Relaxed structures: Pd3AuBi6Sb2

In Pd3AuBi6Sb2, one Au atom in 4 was replaced by Zn, Ag or Hg. All runs used one cell of 48 atoms, in which the atoms and the lattice relaxed.

Pd3AuBi6Sb2 (R-3), relaxed in r2SCAN+SOC:
{"group": "R-3", "cell": {"a": 9.476, "c": 12.047}, "sites": [["Au", "3b", 0, 0, 0.5], ["Bi", "18f", 0.0092, 0.7493, 0.628], ["Pd", "9d", 0, 0.5, 0.5], ["Sb", "6c", 0, 0, 0.1218]]}

Pd3AuBi6Sb2 (R-3), relaxed in HSE06:
{"group": "R-3", "cell": {"a": 9.382, "c": 11.994}, "sites": [["Au", "3b", 0, 0, 0.5], ["Bi", "18f", 0.0108, 0.7504, 0.6282], ["Pd", "9d", 0, 0.5, 0.5], ["Sb", "6c", 0, 0, 0.1227]]}

Pd3AuBi6Sb2 (R-3), relaxed in HSE03:
{"group": "R-3", "cell": {"a": 9.396, "c": 12.019}, "sites": [["Au", "3b", 0, 0, 0.5], ["Bi", "18f", 0.011, 0.7505, 0.6282], ["Pd", "9d", 0, 0.5, 0.5], ["Sb", "6c", 0, 0, 0.1227]]}

Zn substituting for Au in Pd3AuBi6Sb2 (R-3), 1 in 4, relaxed in r2SCAN:
{"group": "R-3", "cell": {"a": 18.868, "c": 12.025}, "sites": [["Au", "9d", 0, 0.5, 0.5], ["Bi", "18f", 0.0054, 0.6299, 0.3723], ["Bi", "18f", 0.0068, 0.1304, 0.3735], ["Bi", "18f", 0.0374, 0.2075, 0.7043], ["Bi", "18f", 0.0417, 0.8381, 0.9615], ["Pd", "18f", 0.0004, 0.7499, 0.5003], ["Pd", "18f", 0.0832, 0.1668, 0.1667], ["Sb", "6c", 0, 0, 0.123], ["Sb", "18f", 0.0005, 0.5004, 0.8773], ["Zn", "3b", 0, 0, 0.5]]}

Zn substituting for Au in Pd3AuBi6Sb2 (R-3), 1 in 4, relaxed in PBEsol:
{"group": "R-3", "cell": {"a": 18.65, "c": 11.971}, "sites": [["Au", "9d", 0, 0.5, 0.5], ["Bi", "18f", 0.007, 0.6308, 0.3723], ["Bi", "18f", 0.0082, 0.1308, 0.3736], ["Bi", "18f", 0.0368, 0.2081, 0.7043], ["Bi", "18f", 0.0422, 0.8392, 0.9618], ["Pd", "18f", 0.0003, 0.75, 0.5001], ["Pd", "18f", 0.0832, 0.1668, 0.1667], ["Sb", "6c", 0, 0, 0.1245], ["Sb", "18f", 0.0005, 0.5004, 0.876], ["Zn", "3b", 0, 0, 0.5]]}

Zn substituting for Au in Pd3AuBi6Sb2 (R-3), 1 in 4, relaxed in HSE06:
{"group": "R-3", "cell": {"a": 18.733, "c": 12.022}, "sites": [["Au", "9d", 0, 0.5, 0.5], ["Bi", "18f", 0.006, 0.6301, 0.3721], ["Bi", "18f", 0.0077, 0.1313, 0.3727], ["Bi", "18f", 0.0374, 0.2076, 0.7037], ["Bi", "18f", 0.0418, 0.8384, 0.962], ["Pd", "18f", 0.0004, 0.7498, 0.5003], ["Pd", "18f", 0.0833, 0.1669, 0.1665], ["Sb", "6c", 0, 0, 0.1228], ["Sb", "18f", 0.0005, 0.5004, 0.8775], ["Zn", "3b", 0, 0, 0.5]]}

Zn substituting for Au in Pd3AuBi6Sb2 (R-3), 1 in 4, relaxed in HSE03:
{"group": "R-3", "cell": {"a": 18.756, "c": 12.053}, "sites": [["Au", "9d", 0, 0.5, 0.5], ["Bi", "18f", 0.0062, 0.6302, 0.3719], ["Bi", "18f", 0.0078, 0.1313, 0.3726], ["Bi", "18f", 0.0372, 0.2077, 0.7037], ["Bi", "18f", 0.0419, 0.8386, 0.9621], ["Pd", "18f", 0.0004, 0.7499, 0.5003], ["Pd", "18f", 0.0833, 0.1669, 0.1665], ["Sb", "6c", 0, 0, 0.1228], ["Sb", "18f", 0.0005, 0.5004, 0.8775], ["Zn", "3b", 0, 0, 0.5]]}

Ag substituting for Au in Pd3AuBi6Sb2 (R-3), 1 in 4, relaxed in r2SCAN:
{"group": "R-3", "cell": {"a": 18.886, "c": 12.026}, "sites": [["Ag", "3b", 0, 0, 0.5], ["Au", "9d", 0, 0.5, 0.5], ["Bi", "18f", 0.0049, 0.6297, 0.3721], ["Bi", "18f", 0.006, 0.1312, 0.3719], ["Bi", "18f", 0.0371, 0.208, 0.7048], ["Bi", "18f", 0.0417, 0.8384, 0.9612], ["Pd", "18f", 0.0001, 0.7497, 0.5001], ["Pd", "18f", 0.0834, 0.167, 0.1666], ["Sb", "6c", 0, 0, 0.1229], ["Sb", "18f", 0.0001, 0.5001, 0.8772]]}

Ag substituting for Au in Pd3AuBi6Sb2 (R-3), 1 in 4, relaxed in PBEsol:
{"group": "R-3", "cell": {"a": 18.673, "c": 11.961}, "sites": [["Ag", "3b", 0, 0, 0.5], ["Au", "9d", 0, 0.5, 0.5], ["Bi", "18f", 0.0063, 0.6304, 0.372], ["Bi", "18f", 0.0073, 0.1314, 0.3722], ["Bi", "18f", 0.0366, 0.2086, 0.7048], ["Bi", "18f", 0.0423, 0.8396, 0.9613], ["Pd", "18f", 0.0001, 0.7498, 0.5], ["Pd", "18f", 0.0834, 0.1669, 0.1666], ["Sb", "6c", 0, 0, 0.1244], ["Sb", "18f", 0.0001, 0.5002, 0.8759]]}

Ag substituting for Au in Pd3AuBi6Sb2 (R-3), 1 in 4, relaxed in HSE06:
{"group": "R-3", "cell": {"a": 18.748, "c": 12.025}, "sites": [["Ag", "3b", 0, 0, 0.5], ["Au", "9d", 0, 0.5, 0.5], ["Bi", "18f", 0.0056, 0.6299, 0.3716], ["Bi", "18f", 0.007, 0.1319, 0.3714], ["Bi", "18f", 0.0372, 0.2082, 0.7042], ["Bi", "18f", 0.0418, 0.8388, 0.9616], ["Pd", "18f", 0.0001, 0.7496, 0.5], ["Pd", "18f", 0.0835, 0.9164, 0.1664], ["Sb", "6c", 0, 0, 0.1226], ["Sb", "18f", 0.0002, 0.5001, 0.8775]]}

Ag substituting for Au in Pd3AuBi6Sb2 (R-3), 1 in 4, relaxed in HSE03:
{"group": "R-3", "cell": {"a": 18.775, "c": 12.051}, "sites": [["Ag", "3b", 0, 0, 0.5], ["Au", "9d", 0, 0.5, 0.5], ["Bi", "18f", 0.0057, 0.63, 0.3715], ["Bi", "18f", 0.0071, 0.132, 0.3713], ["Bi", "18f", 0.037, 0.2082, 0.7041], ["Bi", "18f", 0.0419, 0.839, 0.9616], ["Pd", "18f", 0.0001, 0.7496, 0.5], ["Pd", "18f", 0.0835, 0.9164, 0.1665], ["Sb", "6c", 0, 0, 0.1227], ["Sb", "18f", 0.0002, 0.5001, 0.8775]]}

Hg substituting for Au in Pd3AuBi6Sb2 (R-3), 1 in 4, relaxed in r2SCAN:
{"group": "R-3", "cell": {"a": 18.933, "c": 12.049}, "sites": [["Au", "9d", 0, 0.5, 0.5], ["Bi", "18f", 0.004, 0.6289, 0.3717], ["Bi", "18f", 0.0054, 0.1349, 0.3681], ["Bi", "18f", 0.0369, 0.2083, 0.705], ["Bi", "18f", 0.0418, 0.8388, 0.9605], ["Hg", "3b", 0, 0, 0.5], ["Pd", "18f", 0.0001, 0.7489, 0.4995], ["Pd", "18f", 0.0833, 0.9162, 0.1657], ["Sb", "6c", 0, 0, 0.1225], ["Sb", "18f", 0.0004, 0.5002, 0.8772]]}

Hg substituting for Au in Pd3AuBi6Sb2 (R-3), 1 in 4, relaxed in PBEsol:
{"group": "R-3", "cell": {"a": 18.713, "c": 11.997}, "sites": [["Au", "9d", 0, 0.5, 0.5], ["Bi", "18f", 0.0049, 0.6293, 0.3712], ["Bi", "18f", 0.0069, 0.1355, 0.3683], ["Bi", "18f", 0.0364, 0.209, 0.7047], ["Bi", "18f", 0.0427, 0.8406, 0.9601], ["Hg", "3b", 0, 0, 0.5], ["Pd", "18f", 0, 0.7487, 0.4993], ["Pd", "18f", 0.0829, 0.9159, 0.1657], ["Sb", "6c", 0, 0, 0.1239], ["Sb", "18f", 0.0004, 0.5001, 0.8759]]}

Hg substituting for Au in Pd3AuBi6Sb2 (R-3), 1 in 4, relaxed in r2SCAN+SOC:
{"group": "R-3", "cell": {"a": 19.003, "c": 12.077}, "sites": [["Au", "9d", 0, 0.5, 0.5], ["Bi", "18f", 0.0034, 0.6289, 0.3717], ["Bi", "18f", 0.005, 0.1351, 0.3677], ["Bi", "18f", 0.0368, 0.208, 0.705], ["Bi", "18f", 0.0416, 0.8386, 0.9605], ["Hg", "3b", 0, 0, 0.5], ["Pd", "18f", 0, 0.7487, 0.4996], ["Pd", "18f", 0.0833, 0.9161, 0.1655], ["Sb", "6c", 0, 0, 0.1215], ["Sb", "18f", 0.0003, 0.5001, 0.8782]]}

Hg substituting for Au in Pd3AuBi6Sb2 (R-3), 1 in 4, relaxed in HSE06:
{"group": "R-3", "cell": {"a": 18.799, "c": 12.043}, "sites": [["Au", "9d", 0, 0.5, 0.5], ["Bi", "18f", 0.0043, 0.629, 0.3712], ["Bi", "18f", 0.0062, 0.1354, 0.3677], ["Bi", "18f", 0.0369, 0.2086, 0.7044], ["Bi", "18f", 0.0421, 0.8395, 0.9606], ["Hg", "3b", 0, 0, 0.5], ["Pd", "18f", 0, 0.2513, 0.5005], ["Pd", "18f", 0.0831, 0.916, 0.1656], ["Sb", "6c", 0, 0, 0.1223], ["Sb", "18f", 0.0005, 0.5001, 0.8775]]}

Hg substituting for Au in Pd3AuBi6Sb2 (R-3), 1 in 4, relaxed in HSE03:
{"group": "R-3", "cell": {"a": 18.823, "c": 12.074}, "sites": [["Au", "9d", 0, 0.5, 0.5], ["Bi", "18f", 0.0044, 0.6291, 0.371], ["Bi", "18f", 0.0064, 0.1356, 0.3676], ["Bi", "18f", 0.0368, 0.2086, 0.7043], ["Bi", "18f", 0.0422, 0.8397, 0.9606], ["Hg", "3b", 0, 0, 0.5], ["Pd", "18f", 0, 0.2513, 0.5005], ["Pd", "18f", 0.083, 0.9159, 0.1656], ["Sb", "6c", 0, 0, 0.1223], ["Sb", "18f", 0.0005, 0.5001, 0.8775]]}
